Relaxed structures from a DFT study of an adlayer of atomic Al on Cu(111)

They can include metastable forms and reference structures, such as a clean host or a free molecule. Learned potentials proposed many of the starting structures, and made any amorphous part.

A slab (AlCu64), relaxed in rev-vdW-DF2 with the first 32 atoms held:
65
Lattice="10.2041 0 0 -5.102 8.837 0 0 0 22.5" pbc="T T F"
Cu 1.276 0.736 6
Cu 3.826 0.736 6
Cu 6.378 0.736 6
Cu 8.929 0.736 6
Cu 0 2.946 6
Cu 2.551 2.946 6
Cu 5.102 2.946 6
Cu 7.653 2.946 6
Cu -1.276 5.155 6
Cu 1.275 5.155 6
Cu 3.826 5.155 6
Cu 6.378 5.155 6
Cu -2.551 7.364 6
Cu 0 7.364 6
Cu 2.551 7.364 6
Cu 5.102 7.364 6
Cu 0 0 8.083
Cu 2.551 0 8.083
Cu 5.102 0 8.083
Cu 7.653 0 8.083
Cu -1.276 2.209 8.083
Cu 1.275 2.209 8.083
Cu 3.826 2.209 8.083
Cu 6.378 2.209 8.083
Cu -2.551 4.418 8.083
Cu 0 4.418 8.083
Cu 2.551 4.418 8.083
Cu 5.102 4.418 8.083
Cu -3.827 6.628 8.083
Cu -1.276 6.628 8.083
Cu 1.276 6.628 8.083
Cu 3.826 6.628 8.083
Cu 2.511 1.498 10.143
Cu 5.066 1.494 10.133
Cu 7.62 1.498 10.144
Cu 3.785 3.704 10.143
Cu 6.347 3.707 10.147
Cu -1.312 8.115 10.147
Cu 1.237 8.116 10.144
Cu -0.036 1.496 10.153
Cu -1.313 3.705 10.156
Cu 1.24 3.703 10.155
Cu -2.587 5.913 10.155
Cu -0.039 5.913 10.156
Cu 2.512 5.911 10.153
Cu 5.066 5.912 10.154
Cu -3.863 8.122 10.154
Cu 3.789 8.123 10.152
Cu 3.739 0.741 12.194
Cu 6.372 0.74 12.193
Cu 1.219 0.763 12.216
Cu 8.892 0.762 12.216
Cu -0.047 2.975 12.216
Cu 2.509 2.97 12.233
Cu 5.055 3.019 12.194
Cu 7.601 2.969 12.235
Cu -1.32 5.181 12.22
Cu 1.227 5.181 12.216
Cu 3.775 5.191 12.216
Cu 6.334 5.192 12.22
Cu -2.604 7.384 12.22
Cu -0.046 7.397 12.235
Cu 2.511 7.383 12.216
Cu 5.055 7.392 12.217
Al 5.059 1.498 14.083

A slab (AlCu64), relaxed in rev-vdW-DF2 with the first 32 atoms held:
65
Lattice="10.2041 0 0 -5.102 8.837 0 0 0 22.5" pbc="T T F"
Cu 1.276 0.736 6
Cu 3.826 0.736 6
Cu 6.378 0.736 6
Cu 8.929 0.736 6
Cu 0 2.946 6
Cu 2.551 2.946 6
Cu 5.102 2.946 6
Cu 7.653 2.946 6
Cu -1.276 5.155 6
Cu 1.275 5.155 6
Cu 3.826 5.155 6
Cu 6.378 5.155 6
Cu -2.551 7.364 6
Cu 0 7.364 6
Cu 2.551 7.364 6
Cu 5.102 7.364 6
Cu 0 0 8.083
Cu 2.551 0 8.083
Cu 5.102 0 8.083
Cu 7.653 0 8.083
Cu -1.276 2.209 8.083
Cu 1.275 2.209 8.083
Cu 3.826 2.209 8.083
Cu 6.378 2.209 8.083
Cu -2.551 4.418 8.083
Cu 0 4.418 8.083
Cu 2.551 4.418 8.083
Cu 5.102 4.418 8.083
Cu -3.827 6.628 8.083
Cu -1.276 6.628 8.083
Cu 1.276 6.628 8.083
Cu 3.826 6.628 8.083
Cu 2.516 1.494 10.145
Cu 5.065 1.494 10.142
Cu -1.312 3.703 10.15
Cu 1.233 3.707 10.135
Cu 3.791 3.702 10.145
Cu 6.35 3.711 10.136
Cu -2.589 5.913 10.148
Cu -0.036 5.912 10.15
Cu -1.314 8.11 10.137
Cu -0.033 1.492 10.157
Cu 7.614 1.493 10.157
Cu 2.517 5.91 10.157
Cu 5.064 5.912 10.159
Cu -3.864 8.123 10.159
Cu 1.239 8.124 10.157
Cu 3.791 8.121 10.153
Cu 3.783 0.719 12.192
Cu 1.234 0.765 12.241
Cu 6.328 0.765 12.239
Cu 8.884 0.76 12.216
Cu -0.054 2.975 12.214
Cu 2.467 2.994 12.194
Cu 5.095 2.992 12.192
Cu 7.617 2.974 12.214
Cu -1.321 5.181 12.214
Cu 1.223 5.187 12.214
Cu 3.781 5.176 12.241
Cu 6.34 5.188 12.218
Cu -2.598 7.38 12.218
Cu -0.043 7.381 12.214
Cu 2.508 7.391 12.216
Cu 5.054 7.392 12.219
Al 3.779 2.237 14.085

A slab (AlCu64), relaxed in rev-vdW-DF2 with the first 32 atoms held:
65
Lattice="10.2041 0 0 -5.102 8.837 0 0 0 22.5" pbc="T T F"
Cu 1.276 0.736 6
Cu 3.826 0.736 6
Cu 6.378 0.736 6
Cu 8.929 0.736 6
Cu 0 2.946 6
Cu 2.551 2.946 6
Cu 5.102 2.946 6
Cu 7.653 2.946 6
Cu -1.276 5.155 6
Cu 1.275 5.155 6
Cu 3.826 5.155 6
Cu 6.378 5.155 6
Cu -2.551 7.364 6
Cu 0 7.364 6
Cu 2.551 7.364 6
Cu 5.102 7.364 6
Cu 0 0 8.083
Cu 2.551 0 8.083
Cu 5.102 0 8.083
Cu 7.653 0 8.083
Cu -1.276 2.209 8.083
Cu 1.275 2.209 8.083
Cu 3.826 2.209 8.083
Cu 6.378 2.209 8.083
Cu -2.551 4.418 8.083
Cu 0 4.418 8.083
Cu 2.551 4.418 8.083
Cu 5.102 4.418 8.083
Cu -3.827 6.628 8.083
Cu -1.276 6.628 8.083
Cu 1.276 6.628 8.083
Cu 3.826 6.628 8.083
Cu 5.064 1.485 10.138
Cu 3.792 3.704 10.145
Cu 6.341 3.704 10.143
Cu -2.578 5.921 10.136
Cu -0.036 5.913 10.15
Cu 2.508 5.917 10.135
Cu 5.066 5.911 10.144
Cu -1.313 8.124 10.148
Cu 1.239 8.123 10.149
Cu -0.036 1.494 10.154
Cu 2.514 1.496 10.159
Cu 7.617 1.496 10.157
Cu -1.314 3.703 10.157
Cu 1.242 3.702 10.157
Cu -3.865 8.121 10.159
Cu 3.794 8.119 10.157
Cu 1.228 0.766 12.219
Cu 3.78 0.756 12.219
Cu 6.335 0.756 12.215
Cu 8.886 0.764 12.217
Cu 5.058 2.933 12.197
Cu -0.044 2.971 12.216
Cu 2.51 2.976 12.241
Cu 7.605 2.975 12.24
Cu -1.31 5.186 12.215
Cu 1.221 5.187 12.214
Cu 3.74 5.204 12.193
Cu 6.375 5.201 12.19
Cu -2.588 7.399 12.218
Cu -0.045 7.393 12.214
Cu 2.498 7.398 12.214
Cu 5.057 7.385 12.245
Al 5.053 4.46 14.085

A slab (Al4Cu64), relaxed in rev-vdW-DF2 with the first 32 atoms held:
68
Lattice="10.2041 0 0 -5.102 8.837 0 0 0 22.5" pbc="T T F"
Cu 1.276 0.736 6
Cu 3.826 0.736 6
Cu 6.378 0.736 6
Cu 8.929 0.736 6
Cu 0 2.946 6
Cu 2.551 2.946 6
Cu 5.102 2.946 6
Cu 7.653 2.946 6
Cu -1.276 5.155 6
Cu 1.275 5.155 6
Cu 3.826 5.155 6
Cu 6.378 5.155 6
Cu -2.551 7.364 6
Cu 0 7.364 6
Cu 2.551 7.364 6
Cu 5.102 7.364 6
Cu 0 0 8.083
Cu 2.551 0 8.083
Cu 5.102 0 8.083
Cu 7.653 0 8.083
Cu -1.276 2.209 8.083
Cu 1.275 2.209 8.083
Cu 3.826 2.209 8.083
Cu 6.378 2.209 8.083
Cu -2.551 4.418 8.083
Cu 0 4.418 8.083
Cu 2.551 4.418 8.083
Cu 5.102 4.418 8.083
Cu -3.827 6.628 8.083
Cu -1.276 6.628 8.083
Cu 1.276 6.628 8.083
Cu 3.826 6.628 8.083
Cu 7.622 1.486 10.129
Cu -1.303 3.698 10.124
Cu -0.027 5.912 10.129
Cu 1.245 8.118 10.127
Cu -0.038 1.495 10.167
Cu 2.513 1.495 10.156
Cu 5.065 1.495 10.153
Cu 1.237 3.704 10.167
Cu 3.794 3.698 10.167
Cu 6.335 3.705 10.151
Cu -2.593 5.916 10.152
Cu 2.514 5.912 10.167
Cu 5.071 5.909 10.168
Cu -3.857 8.121 10.167
Cu -1.313 8.121 10.152
Cu 3.79 8.123 10.167
Cu 6.354 0.739 12.18
Cu 1.228 0.761 12.243
Cu 3.759 0.775 12.247
Cu 2.506 2.974 12.243
Cu 7.614 2.967 12.152
Cu -1.313 5.178 12.152
Cu 3.785 5.178 12.242
Cu -0.014 7.383 12.181
Cu 2.516 7.384 12.245
Cu 5.061 7.389 12.241
Cu 8.883 0.762 12.259
Cu -0.035 2.966 12.275
Cu 5.057 2.974 12.283
Cu 1.231 5.181 12.259
Cu 6.34 5.177 12.278
Cu -2.598 7.389 12.283
Al -1.532 3.83 14.241
Al 0.065 8.799 14.249
Al 6.667 2.111 14.259
Al -1.047 6.427 14.259

A slab (Al4Cu64), relaxed in rev-vdW-DF2 with the first 32 atoms held:
68
Lattice="10.2041 0 0 -5.102 8.837 0 0 0 22.5" pbc="T T F"
Cu 1.276 0.736 6
Cu 3.826 0.736 6
Cu 6.378 0.736 6
Cu 8.929 0.736 6
Cu 0 2.946 6
Cu 2.551 2.946 6
Cu 5.102 2.946 6
Cu 7.653 2.946 6
Cu -1.276 5.155 6
Cu 1.275 5.155 6
Cu 3.826 5.155 6
Cu 6.378 5.155 6
Cu -2.551 7.364 6
Cu 0 7.364 6
Cu 2.551 7.364 6
Cu 5.102 7.364 6
Cu 0 0 8.083
Cu 2.551 0 8.083
Cu 5.102 0 8.083
Cu 7.653 0 8.083
Cu -1.276 2.209 8.083
Cu 1.275 2.209 8.083
Cu 3.826 2.209 8.083
Cu 6.378 2.209 8.083
Cu -2.551 4.418 8.083
Cu 0 4.418 8.083
Cu 2.551 4.418 8.083
Cu 5.102 4.418 8.083
Cu -3.827 6.628 8.083
Cu -1.276 6.628 8.083
Cu 1.276 6.628 8.083
Cu 3.826 6.628 8.083
Cu -0.03 1.49 10.127
Cu -1.318 3.704 10.146
Cu 1.249 3.7 10.13
Cu 2.522 5.906 10.13
Cu 1.235 8.127 10.146
Cu 3.796 8.118 10.127
Cu 2.513 1.493 10.165
Cu 5.068 1.494 10.166
Cu 7.613 1.496 10.153
Cu 3.789 3.704 10.163
Cu 6.342 3.701 10.166
Cu -2.586 5.91 10.167
Cu -0.042 5.915 10.155
Cu 5.066 5.914 10.165
Cu -3.868 8.124 10.173
Cu -1.309 8.122 10.167
Cu 8.908 0.749 12.172
Cu 3.782 0.761 12.245
Cu -0.041 2.973 12.157
Cu 5.061 2.969 12.241
Cu 1.218 5.188 12.179
Cu 6.335 5.181 12.245
Cu -2.595 7.39 12.238
Cu 2.508 7.387 12.157
Cu 1.231 0.766 12.261
Cu 6.324 0.761 12.277
Cu 2.518 2.962 12.264
Cu 7.605 2.979 12.277
Cu -1.32 5.18 12.266
Cu 3.796 5.176 12.264
Cu -0.044 7.39 12.267
Cu 5.054 7.388 12.261
Al -1.045 2.123 14.254
Al 1.011 3.787 14.252
Al 2.327 6.069 14.252
Al 2.739 8.682 14.254

A slab (Al6Cu64), relaxed in rev-vdW-DF2 with the first 32 atoms held:
70
Lattice="10.2041 0 0 -5.102 8.837 0 0 0 22.5" pbc="T T F"
Cu 1.276 0.736 6
Cu 3.826 0.736 6
Cu 6.378 0.736 6
Cu 8.929 0.736 6
Cu 0 2.946 6
Cu 2.551 2.946 6
Cu 5.102 2.946 6
Cu 7.653 2.946 6
Cu -1.276 5.155 6
Cu 1.275 5.155 6
Cu 3.826 5.155 6
Cu 6.378 5.155 6
Cu -2.551 7.364 6
Cu 0 7.364 6
Cu 2.551 7.364 6
Cu 5.102 7.364 6
Cu 0 0 8.083
Cu 2.551 0 8.083
Cu 5.102 0 8.083
Cu 7.653 0 8.083
Cu -1.276 2.209 8.083
Cu 1.275 2.209 8.083
Cu 3.826 2.209 8.083
Cu 6.378 2.209 8.083
Cu -2.551 4.418 8.083
Cu 0 4.418 8.083
Cu 2.551 4.418 8.083
Cu 5.102 4.418 8.083
Cu -3.827 6.628 8.083
Cu -1.276 6.628 8.083
Cu 1.276 6.628 8.083
Cu 3.826 6.628 8.083
Cu 2.528 1.479 10.146
Cu -0.022 5.903 10.149
Cu -3.844 8.117 10.146
Cu -1.307 8.119 10.146
Cu 1.255 8.114 10.148
Cu -0.022 1.486 10.16
Cu 5.077 1.487 10.16
Cu 7.627 1.479 10.172
Cu -1.294 3.702 10.172
Cu 1.25 3.7 10.15
Cu 3.805 3.699 10.15
Cu 6.343 3.702 10.175
Cu -2.575 5.906 10.16
Cu 2.523 5.907 10.174
Cu 5.077 5.902 10.15
Cu 3.799 8.114 10.15
Cu 2.507 2.969 12.184
Cu 7.611 2.97 12.229
Cu -0.042 7.389 12.2
Cu 5.06 7.39 12.184
Cu 1.202 0.779 12.257
Cu 3.811 0.774 12.252
Cu 6.339 0.771 12.255
Cu 8.884 0.77 12.258
Cu -0.052 2.968 12.259
Cu 5.065 2.971 12.253
Cu -1.324 5.171 12.255
Cu 1.199 5.162 12.257
Cu 3.817 5.16 12.255
Cu 6.337 5.174 12.253
Cu -2.591 7.359 12.252
Cu 2.507 7.426 12.257
Al 2.525 1.616 14.293
Al 2.498 4.323 14.293
Al 1.124 6.715 14.326
Al 3.883 6.721 14.293
Al -3.963 8.054 14.293
Al -1.204 8.059 14.327

A slab (Al6Cu64), relaxed in rev-vdW-DF2 with the first 32 atoms held:
70
Lattice="10.2041 0 0 -5.102 8.837 0 0 0 22.5" pbc="T T F"
Cu 1.276 0.736 6
Cu 3.826 0.736 6
Cu 6.378 0.736 6
Cu 8.929 0.736 6
Cu 0 2.946 6
Cu 2.551 2.946 6
Cu 5.102 2.946 6
Cu 7.653 2.946 6
Cu -1.276 5.155 6
Cu 1.275 5.155 6
Cu 3.826 5.155 6
Cu 6.378 5.155 6
Cu -2.551 7.364 6
Cu 0 7.364 6
Cu 2.551 7.364 6
Cu 5.102 7.364 6
Cu 0 0 8.083
Cu 2.551 0 8.083
Cu 5.102 0 8.083
Cu 7.653 0 8.083
Cu -1.276 2.209 8.083
Cu 1.275 2.209 8.083
Cu 3.826 2.209 8.083
Cu 6.378 2.209 8.083
Cu -2.551 4.418 8.083
Cu 0 4.418 8.083
Cu 2.551 4.418 8.083
Cu 5.102 4.418 8.083
Cu -3.827 6.628 8.083
Cu -1.276 6.628 8.083
Cu 1.276 6.628 8.083
Cu 3.826 6.628 8.083
Cu 2.515 1.49 10.147
Cu 5.08 1.497 10.128
Cu 3.794 3.686 10.149
Cu 2.521 5.904 10.138
Cu 5.083 5.912 10.149
Cu -1.307 8.111 10.149
Cu 1.234 8.12 10.144
Cu -0.035 1.483 10.169
Cu 7.621 1.486 10.166
Cu -1.306 3.7 10.18
Cu 1.24 3.697 10.16
Cu 6.343 3.697 10.167
Cu -2.587 5.907 10.169
Cu -0.03 5.906 10.161
Cu -3.855 8.121 10.179
Cu 3.806 8.119 10.154
Cu 3.794 0.774 12.175
Cu 6.352 0.779 12.237
Cu -0.059 2.975 12.25
Cu 5.072 2.994 12.239
Cu 3.797 5.18 12.178
Cu 2.508 7.411 12.182
Cu 1.198 0.757 12.254
Cu 8.885 0.765 12.262
Cu 2.461 2.997 12.251
Cu 7.606 2.976 12.257
Cu -1.332 5.176 12.253
Cu 1.241 5.189 12.255
Cu 6.331 5.188 12.251
Cu -0.044 7.348 12.254
Cu -2.621 7.37 12.264
Cu 5.047 7.389 12.299
Al 2.434 1.525 14.275
Al 5.274 1.628 14.338
Al 3.779 3.869 14.324
Al 3.498 6.494 14.266
Al -1.302 8.063 14.282
Al 1.39 8.079 14.333

A slab (Al6Cu64), relaxed in rev-vdW-DF2 with the first 32 atoms held:
70
Lattice="10.2041 0 0 -5.102 8.837 0 0 0 22.5" pbc="T T F"
Cu 1.276 0.736 6
Cu 3.826 0.736 6
Cu 6.378 0.736 6
Cu 8.929 0.736 6
Cu 0 2.946 6
Cu 2.551 2.946 6
Cu 5.102 2.946 6
Cu 7.653 2.946 6
Cu -1.276 5.155 6
Cu 1.275 5.155 6
Cu 3.826 5.155 6
Cu 6.378 5.155 6
Cu -2.551 7.364 6
Cu 0 7.364 6
Cu 2.551 7.364 6
Cu 5.102 7.364 6
Cu 0 0 8.083
Cu 2.551 0 8.083
Cu 5.102 0 8.083
Cu 7.653 0 8.083
Cu -1.276 2.209 8.083
Cu 1.275 2.209 8.083
Cu 3.826 2.209 8.083
Cu 6.378 2.209 8.083
Cu -2.551 4.418 8.083
Cu 0 4.418 8.083
Cu 2.551 4.418 8.083
Cu 5.102 4.418 8.083
Cu -3.827 6.628 8.083
Cu -1.276 6.628 8.083
Cu 1.276 6.628 8.083
Cu 3.826 6.628 8.083
Cu -0.022 1.494 10.146
Cu 2.528 1.48 10.133
Cu 1.247 3.7 10.143
Cu 3.811 3.691 10.129
Cu 2.521 5.907 10.143
Cu 5.084 5.908 10.134
Cu -3.857 8.118 10.147
Cu 3.797 8.109 10.146
Cu 5.074 1.491 10.172
Cu 7.62 1.492 10.162
Cu -1.306 3.692 10.159
Cu 6.348 3.698 10.172
Cu -2.578 5.903 10.177
Cu -0.02 5.903 10.187
Cu -1.299 8.118 10.177
Cu 1.252 8.122 10.159
Cu 1.267 0.749 12.22
Cu 8.905 0.75 12.183
Cu -0.037 3.018 12.248
Cu 2.519 2.952 12.169
Cu 3.805 5.18 12.169
Cu 2.47 7.36 12.248
Cu 5.087 7.366 12.22
Cu 3.782 0.764 12.27
Cu 6.308 0.769 12.27
Cu 5.057 2.972 12.292
Cu 7.59 2.989 12.27
Cu -1.324 5.183 12.257
Cu 1.25 5.17 12.265
Cu 6.332 5.18 12.271
Cu -2.59 7.387 12.255
Cu -0.049 7.392 12.257
Al 3.555 3.839 14.242
Al -1.313 2.31 14.284
Al 1.413 2.26 14.313
Al 3.853 6.484 14.314
Al -4.892 8.716 14.32
Al 2.446 8.818 14.284

A slab (Al8Cu64), relaxed in rev-vdW-DF2 with the first 32 atoms held:
72
Lattice="10.2041 0 0 -5.102 8.837 0 0 0 22.5" pbc="T T F"
Cu 1.276 0.736 6
Cu 3.826 0.736 6
Cu 6.378 0.736 6
Cu 8.929 0.736 6
Cu 0 2.946 6
Cu 2.551 2.946 6
Cu 5.102 2.946 6
Cu 7.653 2.946 6
Cu -1.276 5.155 6
Cu 1.275 5.155 6
Cu 3.826 5.155 6
Cu 6.378 5.155 6
Cu -2.551 7.364 6
Cu 0 7.364 6
Cu 2.551 7.364 6
Cu 5.102 7.364 6
Cu 0 0 8.083
Cu 2.551 0 8.083
Cu 5.102 0 8.083
Cu 7.653 0 8.083
Cu -1.276 2.209 8.083
Cu 1.275 2.209 8.083
Cu 3.826 2.209 8.083
Cu 6.378 2.209 8.083
Cu -2.551 4.418 8.083
Cu 0 4.418 8.083
Cu 2.551 4.418 8.083
Cu 5.102 4.418 8.083
Cu -3.827 6.628 8.083
Cu -1.276 6.628 8.083
Cu 1.276 6.628 8.083
Cu 3.826 6.628 8.083
Cu 2.521 1.467 10.139
Cu 5.082 1.482 10.149
Cu 1.236 3.709 10.144
Cu 3.797 3.694 10.138
Cu -2.566 5.9 10.145
Cu -1.291 8.113 10.147
Cu -0.027 1.486 10.173
Cu 7.621 1.486 10.167
Cu -1.304 3.69 10.193
Cu 6.347 3.697 10.168
Cu -0.019 5.911 10.177
Cu 2.527 5.897 10.154
Cu 5.081 5.899 10.156
Cu -3.86 8.103 10.155
Cu 1.252 8.118 10.156
Cu 3.813 8.114 10.154
Cu 3.787 0.769 12.23
Cu 2.467 2.955 12.165
Cu 5.047 2.978 12.23
Cu 3.806 5.175 12.235
Cu -2.566 7.379 12.207
Cu 2.52 7.397 12.206
Cu 1.201 0.731 12.257
Cu 6.363 0.769 12.265
Cu 8.882 0.775 12.253
Cu -0.043 2.963 12.282
Cu 7.605 2.975 12.282
Cu -1.297 5.165 12.259
Cu 1.243 5.176 12.288
Cu 6.396 5.178 12.259
Cu -0.037 7.365 12.269
Cu 5.051 7.401 12.266
Al 2.398 1.547 14.289
Al 2.623 4.212 14.296
Al -3.764 6.826 14.344
Al 1.366 8.014 14.334
Al 5.185 1.6 14.372
Al 5.409 4.326 14.394
Al 3.716 6.733 14.392
Al -1.34 8.018 14.391

A slab (Al8Cu64), relaxed in rev-vdW-DF2 with the first 32 atoms held:
72
Lattice="10.2041 0 0 -5.102 8.837 0 0 0 22.5" pbc="T T F"
Cu 1.276 0.736 6
Cu 3.826 0.736 6
Cu 6.378 0.736 6
Cu 8.929 0.736 6
Cu 0 2.946 6
Cu 2.551 2.946 6
Cu 5.102 2.946 6
Cu 7.653 2.946 6
Cu -1.276 5.155 6
Cu 1.275 5.155 6
Cu 3.826 5.155 6
Cu 6.378 5.155 6
Cu -2.551 7.364 6
Cu 0 7.364 6
Cu 2.551 7.364 6
Cu 5.102 7.364 6
Cu 0 0 8.083
Cu 2.551 0 8.083
Cu 5.102 0 8.083
Cu 7.653 0 8.083
Cu -1.276 2.209 8.083
Cu 1.275 2.209 8.083
Cu 3.826 2.209 8.083
Cu 6.378 2.209 8.083
Cu -2.551 4.418 8.083
Cu 0 4.418 8.083
Cu 2.551 4.418 8.083
Cu 5.102 4.418 8.083
Cu -3.827 6.628 8.083
Cu -1.276 6.628 8.083
Cu 1.276 6.628 8.083
Cu 3.826 6.628 8.083
Cu -0.026 1.49 10.137
Cu 1.253 3.712 10.143
Cu 3.807 3.694 10.145
Cu 5.082 5.896 10.143
Cu -3.844 8.1 10.134
Cu 2.528 1.497 10.158
Cu 5.072 1.492 10.169
Cu 7.629 1.48 10.16
Cu -1.296 3.7 10.152
Cu 6.349 3.696 10.158
Cu -2.572 5.905 10.181
Cu -0.033 5.912 10.16
Cu 2.534 5.914 10.152
Cu -1.302 8.12 10.188
Cu 1.25 8.121 10.165
Cu 3.799 8.128 10.155
Cu 1.227 0.714 12.187
Cu -0.027 2.958 12.215
Cu 2.494 2.979 12.24
Cu 7.618 2.953 12.213
Cu 1.206 5.222 12.231
Cu 3.8 5.164 12.223
Cu 2.501 7.426 12.243
Cu 5.063 7.369 12.206
Cu 3.775 0.756 12.298
Cu 6.325 0.757 12.252
Cu 8.879 0.758 12.277
Cu 5.074 2.94 12.268
Cu -1.303 5.164 12.275
Cu 6.375 5.192 12.265
Cu -2.582 7.388 12.287
Cu -0.043 7.4 12.268
Al 2.235 1.359 14.323
Al 6.544 3.67 14.332
Al 2.466 6.051 14.285
Al -1.331 2.319 14.371
Al 3.802 3.619 14.399
Al 0.908 3.876 14.37
Al 5.214 6.023 14.388
Al 4.996 8.737 14.375

A slab (Al8Cu64), relaxed in rev-vdW-DF2 with the first 32 atoms held:
72
Lattice="10.2041 0 0 -5.102 8.837 0 0 0 22.5" pbc="T T F"
Cu 1.276 0.736 6
Cu 3.826 0.736 6
Cu 6.378 0.736 6
Cu 8.929 0.736 6
Cu 0 2.946 6
Cu 2.551 2.946 6
Cu 5.102 2.946 6
Cu 7.653 2.946 6
Cu -1.276 5.155 6
Cu 1.275 5.155 6
Cu 3.826 5.155 6
Cu 6.378 5.155 6
Cu -2.551 7.364 6
Cu 0 7.364 6
Cu 2.551 7.364 6
Cu 5.102 7.364 6
Cu 0 0 8.083
Cu 2.551 0 8.083
Cu 5.102 0 8.083
Cu 7.653 0 8.083
Cu -1.276 2.209 8.083
Cu 1.275 2.209 8.083
Cu 3.826 2.209 8.083
Cu 6.378 2.209 8.083
Cu -2.551 4.418 8.083
Cu 0 4.418 8.083
Cu 2.551 4.418 8.083
Cu 5.102 4.418 8.083
Cu -3.827 6.628 8.083
Cu -1.276 6.628 8.083
Cu 1.276 6.628 8.083
Cu 3.826 6.628 8.083
Cu 5.078 1.48 10.143
Cu 7.635 1.488 10.15
Cu -1.289 3.695 10.145
Cu 6.358 3.703 10.141
Cu -0.019 5.909 10.146
Cu 2.526 5.911 10.147
Cu -0.025 1.486 10.17
Cu 2.531 1.486 10.173
Cu 1.253 3.697 10.163
Cu 3.795 3.698 10.153
Cu -2.575 5.906 10.153
Cu 5.073 5.91 10.165
Cu -3.861 8.122 10.165
Cu -1.299 8.114 10.171
Cu 1.252 8.105 10.169
Cu 3.808 8.113 10.182
Cu 6.343 0.773 12.215
Cu 5.072 2.96 12.194
Cu 7.613 2.971 12.22
Cu -1.312 5.167 12.215
Cu 1.24 5.185 12.232
Cu 3.804 5.183 12.237
Cu 6.314 5.171 12.233
Cu -2.62 7.425 12.238
Cu 1.232 0.763 12.264
Cu 3.796 0.76 12.261
Cu 8.886 0.765 12.277
Cu -0.042 2.934 12.254
Cu 2.525 2.932 12.267
Cu -0.073 7.41 12.285
Cu 2.553 7.406 12.26
Cu 5.083 7.39 12.304
Al 1.279 3.536 14.338
Al 4.004 3.598 14.341
Al -2.767 6.007 14.254
Al 1.294 8.341 14.322
Al 6.333 2.259 14.363
Al -1.424 3.47 14.378
Al -0.049 5.936 14.39
Al 2.694 5.975 14.357

A slab (Al8Cu64), relaxed in rev-vdW-DF2 with the first 32 atoms held:
72
Lattice="10.2041 0 0 -5.102 8.837 0 0 0 22.5" pbc="T T F"
Cu 1.276 0.736 6
Cu 3.826 0.736 6
Cu 6.378 0.736 6
Cu 8.929 0.736 6
Cu 0 2.946 6
Cu 2.551 2.946 6
Cu 5.102 2.946 6
Cu 7.653 2.946 6
Cu -1.276 5.155 6
Cu 1.275 5.155 6
Cu 3.826 5.155 6
Cu 6.378 5.155 6
Cu -2.551 7.364 6
Cu 0 7.364 6
Cu 2.551 7.364 6
Cu 5.102 7.364 6
Cu 0 0 8.083
Cu 2.551 0 8.083
Cu 5.102 0 8.083
Cu 7.653 0 8.083
Cu -1.276 2.209 8.083
Cu 1.275 2.209 8.083
Cu 3.826 2.209 8.083
Cu 6.378 2.209 8.083
Cu -2.551 4.418 8.083
Cu 0 4.418 8.083
Cu 2.551 4.418 8.083
Cu 5.102 4.418 8.083
Cu -3.827 6.628 8.083
Cu -1.276 6.628 8.083
Cu 1.276 6.628 8.083
Cu 3.826 6.628 8.083
Cu 5.081 1.483 10.145
Cu 3.789 3.688 10.143
Cu -2.56 5.907 10.134
Cu 5.074 5.906 10.137
Cu -1.29 8.115 10.144
Cu -0.031 1.485 10.165
Cu 2.522 1.476 10.152
Cu 7.621 1.489 10.169
Cu -1.306 3.696 10.188
Cu 1.24 3.7 10.16
Cu 6.345 3.689 10.157
Cu -0.023 5.902 10.18
Cu 2.525 5.9 10.152
Cu -3.864 8.111 10.155
Cu 1.248 8.118 10.159
Cu 3.808 8.118 10.16
Cu 1.197 0.751 12.243
Cu 3.804 0.755 12.223
Cu 2.458 2.973 12.232
Cu 5.044 2.979 12.24
Cu 3.802 5.173 12.215
Cu 6.372 5.208 12.186
Cu -2.576 7.396 12.206
Cu 2.526 7.391 12.213
Cu 6.367 0.764 12.268
Cu 8.884 0.772 12.252
Cu -0.053 2.966 12.268
Cu 7.611 2.98 12.297
Cu -1.313 5.17 12.287
Cu 1.253 5.175 12.274
Cu -0.035 7.348 12.265
Cu 5.058 7.398 12.278
Al 2.37 1.469 14.286
Al 6.33 4.008 14.321
Al 1.367 7.962 14.332
Al 5.145 1.526 14.4
Al 3.481 3.904 14.37
Al 3.7 6.622 14.373
Al -3.795 6.766 14.375
Al -1.336 7.939 14.389
